Relaxed crystal structures

Ti4Mn2N (Fd-3m), relaxed in r2SCAN:
{"group": "Fd-3m", "origin": 2, "cell": {"a": 11.491}, "sites": [["Ti", "48f", 0.3085, 0.125, 0.125], ["Mn", "32e", 0.2907, 0.2907, 0.2907], ["Ti", "16d", 0.5, 0.5, 0.5], ["N", "16c", 0, 0, 0]]}

Ti4Mn4N (R-3m), relaxed in r2SCAN:
{"group": "R-3m", "cell": {"a": 8.024, "c": 19.629}, "sites": [["Ti", "18h", 0.1216, 0.8784, 0.1874], ["Ti", "18h", 0.8718, 0.1282, 0.0654], ["Mn", "6c", 0, 0, 0.292], ["Mn", "18h", 0.8891, 0.1109, 0.3991], ["Mn", "3b", 0, 0, 0.5], ["Mn", "9e", 0.5, 0, 0], ["N", "9d", 0.5, 0, 0.5]]}

Ti4Mn4N (R-3m), relaxed in PBEsol:
{"group": "R-3m", "cell": {"a": 7.74, "c": 19.025}, "sites": [["Ti", "18h", 0.1274, 0.8726, 0.1885], ["Ti", "18h", 0.8698, 0.1302, 0.062], ["Mn", "6c", 0, 0, 0.2963], ["Mn", "18h", 0.8934, 0.1066, 0.4004], ["Mn", "3b", 0, 0, 0.5], ["Mn", "9e", 0.5, 0, 0], ["N", "9d", 0.5, 0, 0.5]]}

FeTiN (P4/nmm), relaxed in r2SCAN:
{"group": "P4/nmm", "origin": 2, "cell": {"a": 2.981, "c": 7.105}, "sites": [["Ti", "2c", 0.25, 0.25, 0.6518], ["Fe", "2c", 0.25, 0.25, 0.0828], ["N", "2c", 0.25, 0.25, 0.3606]]}

Ti3Fe2N2 (I4/mmm), relaxed in r2SCAN:
{"group": "I4/mmm", "cell": {"a": 3.001, "c": 16.969}, "sites": [["Ti", "2a", 0, 0, 0], ["Ti", "4e", 0, 0, 0.1862], ["Fe", "4e", 0, 0, 0.4202], ["N", "4e", 0, 0, 0.3084]]}

Co2Ti3N3 (I4/mmm), relaxed in r2SCAN:
{"group": "I4/mmm", "cell": {"a": 2.956, "c": 18.377}, "sites": [["Ti", "2a", 0, 0, 0], ["Ti", "4e", 0, 0, 0.3791], ["Co", "4e", 0, 0, 0.2165], ["N", "2b", 0, 0, 0.5], ["N", "4e", 0, 0, 0.1109]]}

Ni2Ti3N3 (I4/mmm), relaxed in PBEsol:
{"group": "I4/mmm", "cell": {"a": 2.94, "c": 18.149}, "sites": [["Ti", "2a", 0, 0, 0], ["Ti", "4e", 0, 0, 0.379], ["Ni", "4e", 0, 0, 0.2141], ["N", "2b", 0, 0, 0.5], ["N", "4e", 0, 0, 0.1117]]}

Ti5Mn7N2 (I-4m2), relaxed in r2SCAN:
{"group": "I-4m2", "cell": {"a": 8, "c": 11.24}, "sites": [["Ti", "8g", 0.1839, 0.1839, 0], ["Ti", "8h", 0.1854, 0.6854, 0.25], ["Ti", "4f", 0, 0.5, 0.4356], ["Mn", "4e", 0, 0, 0.1774], ["Mn", "8i", 0.3381, 0, 0.1681], ["Mn", "8i", 0.1636, 0, 0.5821], ["Mn", "8i", 0.2443, 0, 0.3765], ["N", "8i", 0.247, 0, 0.8741]]}

Ti4Mn4N (Pmna), relaxed in r2SCAN:
{"group": "Pmna", "cell": {"a": 8.013, "b": 8.023, "c": 11.328}, "sites": [["Ti", "4h", 0, 0.2563, 0.3093], ["Ti", "4h", 0, 0.259, 0.9368], ["Ti", "8i", 0.1845, 0.437, 0.1266], ["Ti", "8i", 0.1913, 0.0683, 0.1291], ["Mn", "4h", 0, 0.588, 0.2927], ["Mn", "4h", 0, 0.9121, 0.2889], ["Mn", "8i", 0.1646, 0.7543, 0.4545], ["Mn", "2b", 0.5, 0, 0], ["Mn", "2c", 0.5, 0.5, 0], ["Mn", "4g", 0.25, 0.753, 0.25], ["N", "2d", 0, 0.5, 0], ["N", "4g", 0.25, 0.2534, 0.25]]}

Ti4Mn4N (P4/mmm), relaxed in r2SCAN:
{"group": "P4/mmm", "cell": {"a": 3.06, "c": 13.213}, "sites": [["N", "1a", 0, 0, 0], ["Ti", "1c", 0.5, 0.5, 0], ["Ti", "2g", 0, 0, 0.1519], ["Mn", "2h", 0.5, 0.5, 0.2697], ["Mn", "2g", 0, 0, 0.3842], ["Ti", "1d", 0.5, 0.5, 0.5]]}
